Relaxed structures from a DFT study of atomic Cl adsorbed on TiN(111), with a full layer of O in the places of the next N

They can include metastable forms and reference structures, such as a clean host or a free molecule. Learned potentials proposed many of the starting structures, and made any amorphous part.

A slab (ClN36O24Ti48), relaxed in r2SCAN+rVV10 with the first 48 atoms held:
109
Lattice="10.3475 0 0 -5.1737 8.9612 0 0 0 26" pbc="T T F"
O 1.725 0 5
O 6.898 0 5
O -0.862 1.494 5
O 4.311 1.494 5
O 1.725 2.987 5
O 6.898 2.987 5
O -0.862 4.481 5
O 4.311 4.481 5
O -3.449 5.974 5
O 1.725 5.974 5
O -0.862 7.468 5
O 4.311 7.468 5
Ti 3.449 0 5.95
Ti 8.623 0 5.95
Ti 0.862 1.494 5.95
Ti 6.036 1.494 5.95
Ti -1.725 2.987 5.95
Ti 3.449 2.987 5.95
Ti 0.862 4.481 5.95
Ti 6.036 4.481 5.95
Ti -1.725 5.974 5.95
Ti 3.449 5.974 5.95
Ti -4.311 7.468 5.95
Ti 0.862 7.468 5.95
N 0 0 7.17
N 5.174 0 7.17
N 2.587 1.494 7.17
N 7.761 1.494 7.17
N 0 2.987 7.17
N 5.174 2.987 7.17
N -2.587 4.481 7.17
N 2.587 4.481 7.17
N 0 5.974 7.17
N 5.174 5.974 7.17
N -2.587 7.468 7.17
N 2.587 7.468 7.17
Ti 1.725 0 8.389
Ti 6.898 0 8.389
Ti -0.862 1.494 8.389
Ti 4.311 1.494 8.389
Ti 1.725 2.987 8.389
Ti 6.898 2.987 8.389
Ti -0.862 4.481 8.389
Ti 4.311 4.481 8.389
Ti -3.449 5.974 8.389
Ti 1.725 5.974 8.389
Ti -0.862 7.468 8.389
Ti 4.311 7.468 8.389
N 8.63 0.002 9.613
N 0.861 1.488 9.614
N 6.038 1.496 9.618
N -1.717 2.976 9.597
N 3.458 3.002 9.596
N 0.863 4.484 9.618
N 6.035 4.488 9.613
N -1.727 5.981 9.613
N 3.456 5.977 9.613
N -4.311 7.469 9.602
N 0.848 7.469 9.597
N -1.729 8.957 9.614
Ti 2.61 1.533 10.771
Ti 7.786 1.494 10.832
Ti -0.007 2.968 10.825
Ti 5.166 3.015 10.827
Ti -2.564 4.448 10.773
Ti 2.614 4.488 10.827
Ti -0.013 5.996 10.832
Ti 2.547 7.471 10.773
Ti -0.014 8.946 10.825
Ti 5.202 6.023 10.877
Ti -2.636 7.473 10.873
Ti -5.145 8.921 10.873
N 1.755 0.053 12.009
N -3.417 5.927 12.008
N 4.254 7.472 12.008
N -0.862 1.498 12.059
N 4.311 1.506 12.055
N 1.736 2.993 12.055
N 6.908 2.986 12.059
N -0.862 4.473 12.06
N 4.313 4.483 12.059
N 1.718 5.982 12.059
N -0.859 7.47 12.059
N 1.718 8.958 12.06
Ti 0.881 1.45 13.215
Ti 6.055 4.538 13.216
Ti -1.774 5.998 13.219
Ti 3.489 6.019 13.216
Ti 3.494 8.931 13.219
Ti -1.772 8.956 13.215
Ti 6.05 1.504 13.36
Ti -1.722 3.017 13.365
Ti 3.446 2.981 13.371
Ti 0.864 4.498 13.36
Ti 0.887 7.485 13.365
O 5.184 0.009 14.213
O 2.589 1.498 14.23
O 7.755 1.502 14.214
O 0.002 3 14.213
O 5.17 2.976 14.215
O -2.588 4.484 14.233
O 2.578 4.472 14.215
O 0.01 5.974 14.214
O 2.59 7.469 14.233
O 0.004 0.001 14.35
O 5.178 5.982 14.347
O -2.588 7.472 14.35
Ti -4.309 7.472 14.981
Cl 6.034 7.468 17.171

A slab (ClN36O24Ti48), relaxed in rev-vdW-DF2 with the first 48 atoms held:
109
Lattice="10.362 0 0 -5.181 8.9737 0 0 0 26.0364" pbc="T T F"
O 1.727 0 5.007
O 6.908 0 5.007
O -0.863 1.496 5.007
O 4.317 1.496 5.007
O 1.727 2.991 5.007
O 6.908 2.991 5.007
O -0.863 4.487 5.007
O 4.317 4.487 5.007
O -3.454 5.982 5.007
O 1.727 5.982 5.007
O -0.863 7.479 5.007
O 4.317 7.479 5.007
Ti 3.454 0 5.958
Ti 8.635 0 5.958
Ti 0.863 1.496 5.958
Ti 6.045 1.496 5.958
Ti -1.727 2.991 5.958
Ti 3.454 2.991 5.958
Ti 0.863 4.487 5.958
Ti 6.045 4.487 5.958
Ti -1.727 5.982 5.958
Ti 3.454 5.982 5.958
Ti -4.317 7.479 5.958
Ti 0.863 7.479 5.958
N 0 0 7.18
N 5.181 0 7.18
N 2.591 1.496 7.18
N 7.772 1.496 7.18
N 0 2.991 7.18
N 5.181 2.991 7.18
N -2.591 4.487 7.18
N 2.591 4.487 7.18
N 0 5.982 7.18
N 5.181 5.982 7.18
N -2.591 7.479 7.18
N 2.591 7.479 7.18
Ti 1.727 0 8.401
Ti 6.908 0 8.401
Ti -0.863 1.496 8.401
Ti 4.317 1.496 8.401
Ti 1.727 2.991 8.401
Ti 6.908 2.991 8.401
Ti -0.863 4.487 8.401
Ti 4.317 4.487 8.401
Ti -3.454 5.982 8.401
Ti 1.727 5.982 8.401
Ti -0.863 7.479 8.401
Ti 4.317 7.479 8.401
N 8.642 0.001 9.625
N 0.862 1.49 9.626
N 6.046 1.498 9.63
N -1.719 2.98 9.61
N 3.462 3.006 9.61
N 0.865 4.49 9.63
N 6.043 4.495 9.626
N -1.73 5.99 9.625
N 3.461 5.986 9.626
N -4.316 7.48 9.616
N 0.85 7.48 9.61
N -1.731 8.97 9.626
Ti 2.612 1.534 10.788
Ti 7.794 1.496 10.846
Ti -0.005 2.974 10.839
Ti 5.175 3.016 10.841
Ti -2.569 4.456 10.789
Ti 2.615 4.494 10.841
Ti -0.011 6.002 10.846
Ti 2.553 7.481 10.789
Ti -0.012 8.961 10.839
Ti 5.207 6.028 10.887
Ti -2.636 7.483 10.883
Ti -5.154 8.937 10.883
N 1.755 0.048 12.026
N -3.425 5.939 12.025
N 4.265 7.482 12.025
N -0.863 1.5 12.073
N 4.317 1.506 12.07
N 1.736 2.996 12.07
N 6.916 2.99 12.074
N -0.862 4.481 12.075
N 4.318 4.489 12.074
N 1.721 5.989 12.074
N -0.86 7.481 12.073
N 1.721 8.972 12.075
Ti 0.884 1.453 13.233
Ti 6.065 4.542 13.233
Ti -1.776 6.003 13.237
Ti 3.491 6.028 13.233
Ti 3.496 8.942 13.237
Ti -1.774 8.97 13.233
Ti 6.058 1.505 13.377
Ti -1.724 3.018 13.375
Ti 3.452 2.987 13.381
Ti 0.865 4.503 13.377
Ti 0.885 7.494 13.375
O 5.188 0.008 14.239
O 7.767 1.502 14.24
O 0.003 3.001 14.239
O 5.178 2.982 14.242
O 2.583 4.48 14.242
O 0.008 5.982 14.24
O 2.592 1.498 14.254
O -2.592 4.491 14.257
O 2.595 7.479 14.257
O 0.003 0.001 14.374
O 5.184 5.988 14.372
O -2.591 7.481 14.374
Ti -4.316 7.481 15.015
Cl 6.042 7.478 17.211

A slab (ClN36O24Ti48), relaxed in vdW-DF2 with the first 48 atoms held:
109
Lattice="10.6041 0 0 -5.3021 9.1834 0 0 0 26.6448" pbc="T T F"
O 1.768 0 5.124
O 7.069 0 5.124
O -0.883 1.531 5.124
O 4.418 1.531 5.124
O 1.768 3.061 5.124
O 7.069 3.061 5.124
O -0.883 4.592 5.124
O 4.418 4.592 5.124
O -3.535 6.122 5.124
O 1.768 6.122 5.124
O -0.883 7.653 5.124
O 4.418 7.653 5.124
Ti 3.534 0 6.098
Ti 8.837 0 6.098
Ti 0.883 1.531 6.098
Ti 6.186 1.531 6.098
Ti -1.768 3.061 6.098
Ti 3.534 3.061 6.098
Ti 0.883 4.592 6.098
Ti 6.186 4.592 6.098
Ti -1.768 6.122 6.098
Ti 3.534 6.122 6.098
Ti -4.418 7.653 6.098
Ti 0.883 7.653 6.098
N 0 0 7.348
N 5.302 0 7.348
N 2.651 1.531 7.348
N 7.953 1.531 7.348
N 0 3.061 7.348
N 5.302 3.061 7.348
N -2.651 4.592 7.348
N 2.651 4.592 7.348
N 0 6.122 7.348
N 5.302 6.122 7.348
N -2.651 7.653 7.348
N 2.651 7.653 7.348
Ti 1.768 0 8.597
Ti 7.069 0 8.597
Ti -0.883 1.531 8.597
Ti 4.418 1.531 8.597
Ti 1.768 3.061 8.597
Ti 7.069 3.061 8.597
Ti -0.883 4.592 8.597
Ti 4.418 4.592 8.597
Ti -3.535 6.122 8.597
Ti 1.768 6.122 8.597
Ti -0.883 7.653 8.597
Ti 4.418 7.653 8.597
N 8.841 0 9.849
N -1.759 3.05 9.828
N 3.543 3.076 9.828
N -1.769 6.126 9.85
N -4.418 7.654 9.832
N 0.869 7.654 9.828
N 0.883 1.527 9.851
N 6.187 1.532 9.858
N 0.884 4.593 9.858
N 6.186 4.596 9.85
N 3.538 6.125 9.85
N -1.77 9.181 9.851
Ti 2.683 1.586 11.048
Ti -2.622 4.542 11.049
Ti 2.594 7.653 11.049
Ti 7.987 1.538 11.099
Ti -0.018 3.034 11.093
Ti 5.282 3.091 11.095
Ti 2.687 4.589 11.095
Ti -0.011 6.156 11.099
Ti 5.34 6.187 11.15
Ti -2.72 7.657 11.147
Ti -5.264 9.126 11.147
Ti -0.014 9.155 11.093
N 1.802 0.06 12.292
N 4.414 1.546 12.348
N 1.783 3.065 12.348
N -3.499 6.067 12.292
N 4.353 7.656 12.292
N -0.881 1.532 12.352
N 7.083 3.061 12.351
N -0.888 4.579 12.354
N 4.421 4.596 12.353
N 1.76 6.135 12.351
N -0.884 7.655 12.352
N 1.759 9.173 12.354
Ti 0.896 1.474 13.529
Ti 6.197 4.661 13.531
Ti -1.824 6.159 13.533
Ti 3.589 6.167 13.531
Ti -1.823 9.165 13.529
Ti 3.594 9.152 13.533
Ti 6.2 1.542 13.634
Ti 0.886 4.61 13.634
Ti 3.528 3.049 13.796
Ti -1.766 3.094 13.79
Ti 0.911 7.671 13.79
O 7.954 1.55 14.549
O 0.016 6.133 14.549
O 5.316 0 14.551
O 2.656 1.539 14.575
O -0.008 3.074 14.551
O 5.289 3.051 14.552
O -2.649 4.591 14.577
O 2.649 4.576 14.552
O 2.649 7.654 14.577
O 5.317 6.149 14.689
O -2.674 7.657 14.69
O -5.287 9.165 14.69
Ti -4.416 7.657 15.37
Cl -4.417 7.659 17.599

A slab (ClN36O24Ti48), relaxed in RPBE with the first 48 atoms held:
109
Lattice="10.4686 0 0 -5.2343 9.066 0 0 0 26.3042" pbc="T T F"
O 1.745 0 5.058
O 6.979 0 5.058
O -0.872 1.512 5.058
O 4.361 1.512 5.058
O 1.745 3.022 5.058
O 6.979 3.022 5.058
O -0.872 4.533 5.058
O 4.361 4.533 5.058
O -3.489 6.044 5.058
O 1.745 6.044 5.058
O -0.872 7.555 5.058
O 4.361 7.555 5.058
Ti 3.489 0 6.02
Ti 8.724 0 6.02
Ti 0.872 1.512 6.02
Ti 6.107 1.512 6.02
Ti -1.745 3.022 6.02
Ti 3.489 3.022 6.02
Ti 0.872 4.533 6.02
Ti 6.107 4.533 6.02
Ti -1.745 6.044 6.02
Ti 3.489 6.044 6.02
Ti -4.361 7.555 6.02
Ti 0.872 7.555 6.02
N 0 0 7.254
N 5.234 0 7.254
N 2.617 1.512 7.254
N 7.852 1.512 7.254
N 0 3.022 7.254
N 5.234 3.022 7.254
N -2.617 4.533 7.254
N 2.617 4.533 7.254
N 0 6.044 7.254
N 5.234 6.044 7.254
N -2.617 7.555 7.254
N 2.617 7.555 7.254
Ti 1.745 0 8.487
Ti 6.979 0 8.487
Ti -0.872 1.512 8.487
Ti 4.361 1.512 8.487
Ti 1.745 3.022 8.487
Ti 6.979 3.022 8.487
Ti -0.872 4.533 8.487
Ti 4.361 4.533 8.487
Ti -3.489 6.044 8.487
Ti 1.745 6.044 8.487
Ti -0.872 7.555 8.487
Ti 4.361 7.555 8.487
N 8.729 0.002 9.725
N 0.871 1.507 9.726
N 6.108 1.513 9.731
N -1.737 3.011 9.708
N 3.498 3.037 9.708
N 0.873 4.536 9.731
N 6.106 4.539 9.725
N -1.746 6.05 9.725
N 3.495 6.047 9.725
N -4.361 7.557 9.714
N 0.859 7.557 9.709
N -1.748 9.063 9.726
Ti 2.641 1.552 10.898
Ti -2.595 4.5 10.9
Ti 2.577 7.558 10.9
Ti 7.878 1.515 10.96
Ti -0.01 3.003 10.953
Ti 5.223 3.048 10.956
Ti 2.646 4.536 10.956
Ti -0.01 6.069 10.96
Ti 5.263 6.094 11.001
Ti -2.668 7.561 10.997
Ti -5.204 9.025 10.997
Ti -0.012 9.048 10.953
N 1.774 0.051 12.146
N -3.459 6 12.146
N 4.308 7.56 12.146
N -0.87 1.514 12.199
N 4.359 1.522 12.196
N 1.755 3.025 12.196
N 6.988 3.024 12.199
N -0.873 4.528 12.202
N 4.364 4.537 12.2
N 1.742 6.053 12.199
N -0.871 7.558 12.2
N 1.741 9.063 12.202
Ti 0.895 1.466 13.357
Ti 6.129 4.594 13.358
Ti -1.798 6.069 13.362
Ti 3.531 6.094 13.358
Ti 3.538 9.032 13.362
Ti -1.795 9.063 13.357
Ti 6.125 1.524 13.515
Ti 3.485 3.014 13.549
Ti -1.74 3.059 13.539
Ti 0.874 4.556 13.515
Ti 0.902 7.578 13.539
O 5.253 0.005 14.386
O 2.622 1.519 14.401
O 7.843 1.529 14.387
O -0.005 3.041 14.386
O 5.224 3.005 14.389
O -2.616 4.534 14.403
O 2.607 4.515 14.389
O 0.02 6.045 14.387
O 2.618 7.557 14.403
O 5.244 6.061 14.524
O -2.628 7.559 14.527
O -5.225 9.059 14.527
Ti -4.359 7.559 15.184
Cl -4.363 7.558 17.407

A slab (N36O24Ti48), relaxed in RPBE with the first 48 atoms held:
108
Lattice="10.4686 0 0 -5.2343 9.066 0 0 0 26.3042" pbc="T T F"
O 1.745 0 5.058
O 6.979 0 5.058
O -0.872 1.512 5.058
O 4.361 1.512 5.058
O 1.745 3.022 5.058
O 6.979 3.022 5.058
O -0.872 4.533 5.058
O 4.361 4.533 5.058
O -3.489 6.044 5.058
O 1.745 6.044 5.058
O -0.872 7.555 5.058
O 4.361 7.555 5.058
Ti 3.489 0 6.02
Ti 8.724 0 6.02
Ti 0.872 1.512 6.02
Ti 6.107 1.512 6.02
Ti -1.745 3.022 6.02
Ti 3.489 3.022 6.02
Ti 0.872 4.533 6.02
Ti 6.107 4.533 6.02
Ti -1.745 6.044 6.02
Ti 3.489 6.044 6.02
Ti -4.361 7.555 6.02
Ti 0.872 7.555 6.02
N 0 0 7.254
N 5.234 0 7.254
N 2.617 1.512 7.254
N 7.852 1.512 7.254
N 0 3.022 7.254
N 5.234 3.022 7.254
N -2.617 4.533 7.254
N 2.617 4.533 7.254
N 0 6.044 7.254
N 5.234 6.044 7.254
N -2.617 7.555 7.254
N 2.617 7.555 7.254
Ti 1.745 0 8.487
Ti 6.979 0 8.487
Ti -0.872 1.512 8.487
Ti 4.361 1.512 8.487
Ti 1.745 3.022 8.487
Ti 6.979 3.022 8.487
Ti -0.872 4.533 8.487
Ti 4.361 4.533 8.487
Ti -3.489 6.044 8.487
Ti 1.745 6.044 8.487
Ti -0.872 7.555 8.487
Ti 4.361 7.555 8.487
N 3.491 0.002 9.722
N 8.725 0.002 9.721
N 0.873 1.513 9.721
N 6.107 1.513 9.721
N -1.744 3.024 9.721
N 3.491 3.024 9.721
N 0.873 4.535 9.721
N 6.108 4.535 9.722
N -1.744 6.046 9.721
N 3.491 6.046 9.721
N -4.361 7.557 9.721
N 0.873 7.557 9.721
Ti 0.002 0.004 10.946
Ti 5.236 0.004 10.946
Ti 2.619 1.514 10.946
Ti 7.853 1.514 10.947
Ti 0.002 3.025 10.946
Ti 5.236 3.025 10.946
Ti -2.615 4.536 10.946
Ti 2.619 4.537 10.946
Ti 0.002 6.047 10.946
Ti 5.236 6.048 10.945
Ti -2.615 7.558 10.946
Ti 2.619 7.558 10.946
N 1.748 0.007 12.197
N 6.983 0.007 12.197
N -0.869 1.518 12.197
N 4.366 1.518 12.197
N 1.749 3.029 12.197
N 6.983 3.029 12.197
N -0.869 4.54 12.197
N 4.365 4.54 12.197
N -3.486 6.051 12.197
N 1.749 6.051 12.197
N -0.869 7.561 12.197
N 4.366 7.561 12.197
Ti 3.502 0.021 13.455
Ti 8.736 0.022 13.455
Ti 0.884 1.533 13.456
Ti 6.12 1.533 13.456
Ti -1.732 3.044 13.455
Ti 3.502 3.043 13.456
Ti 0.885 4.556 13.455
Ti 6.12 4.554 13.455
Ti -1.731 6.066 13.456
Ti 3.502 6.066 13.456
Ti -4.35 7.577 13.456
Ti 0.885 7.577 13.455
O 0.005 0.007 14.397
O 5.238 0.008 14.397
O 2.621 1.518 14.397
O 7.856 1.518 14.398
O 0.004 3.029 14.397
O 5.238 3.029 14.397
O -2.614 4.54 14.397
O 2.622 4.54 14.397
O 0.004 6.051 14.397
O 5.238 6.051 14.397
O -2.614 7.562 14.397
O 2.622 7.562 14.397

A slab (N36O24Ti48), relaxed in vdW-DF2 with the first 48 atoms held:
108
Lattice="10.6041 0 0 -5.3021 9.1834 0 0 0 26.6448" pbc="T T F"
O 1.768 0 5.124
O 7.069 0 5.124
O -0.883 1.531 5.124
O 4.418 1.531 5.124
O 1.768 3.061 5.124
O 7.069 3.061 5.124
O -0.883 4.592 5.124
O 4.418 4.592 5.124
O -3.535 6.122 5.124
O 1.768 6.122 5.124
O -0.883 7.653 5.124
O 4.418 7.653 5.124
Ti 3.534 0 6.098
Ti 8.837 0 6.098
Ti 0.883 1.531 6.098
Ti 6.186 1.531 6.098
Ti -1.768 3.061 6.098
Ti 3.534 3.061 6.098
Ti 0.883 4.592 6.098
Ti 6.186 4.592 6.098
Ti -1.768 6.122 6.098
Ti 3.534 6.122 6.098
Ti -4.418 7.653 6.098
Ti 0.883 7.653 6.098
N 0 0 7.348
N 5.302 0 7.348
N 2.651 1.531 7.348
N 7.953 1.531 7.348
N 0 3.061 7.348
N 5.302 3.061 7.348
N -2.651 4.592 7.348
N 2.651 4.592 7.348
N 0 6.122 7.348
N 5.302 6.122 7.348
N -2.651 7.653 7.348
N 2.651 7.653 7.348
Ti 1.768 0 8.597
Ti 7.069 0 8.597
Ti -0.883 1.531 8.597
Ti 4.418 1.531 8.597
Ti 1.768 3.061 8.597
Ti 7.069 3.061 8.597
Ti -0.883 4.592 8.597
Ti 4.418 4.592 8.597
Ti -3.535 6.122 8.597
Ti 1.768 6.122 8.597
Ti -0.883 7.653 8.597
Ti 4.418 7.653 8.597
N -1.76 3.052 9.827
N 3.542 3.074 9.827
N -4.418 7.654 9.836
N 0.872 7.654 9.828
N 8.841 0 9.85
N 0.883 1.526 9.851
N 6.187 1.532 9.858
N 0.884 4.593 9.858
N 6.186 4.597 9.851
N -1.77 6.126 9.85
N 3.539 6.125 9.851
N -1.771 9.181 9.851
Ti 7.986 1.541 11.095
Ti 2.681 1.583 11.056
Ti -0.02 3.038 11.09
Ti 5.281 3.088 11.09
Ti -2.624 4.545 11.056
Ti 2.684 4.587 11.09
Ti -0.008 6.156 11.095
Ti -2.717 7.656 11.149
Ti 2.596 7.653 11.056
Ti -5.266 9.128 11.149
Ti -0.01 9.155 11.09
Ti 5.338 6.185 11.153
N 1.795 0.048 12.307
N -0.886 1.538 12.349
N 4.414 1.544 12.346
N 1.782 3.064 12.346
N 7.083 3.062 12.348
N 4.417 4.59 12.35
N -3.506 6.079 12.306
N 1.761 6.134 12.348
N -0.877 7.655 12.349
N 4.366 7.656 12.306
N -0.888 4.581 12.351
N 1.76 9.174 12.351
Ti 0.899 1.488 13.524
Ti 6.201 4.644 13.525
Ti -1.812 6.145 13.526
Ti 3.572 6.162 13.525
Ti -1.812 9.175 13.525
Ti 3.576 9.156 13.526
Ti 6.197 1.541 13.621
Ti 0.887 4.607 13.621
Ti -1.763 3.084 13.791
Ti 3.531 3.056 13.793
Ti 0.902 7.668 13.791
O 2.658 1.543 14.577
O 7.951 1.554 14.555
O 5.287 3.048 14.558
O -0.011 3.076 14.557
O -2.646 4.585 14.58
O 2.647 4.572 14.558
O 0.021 6.132 14.555
O 2.643 7.654 14.58
O 0.019 9.182 14.557
O -0.017 0.034 14.73
O 5.286 6.095 14.729
O -2.613 7.656 14.731
Ti -4.416 7.657 15.138
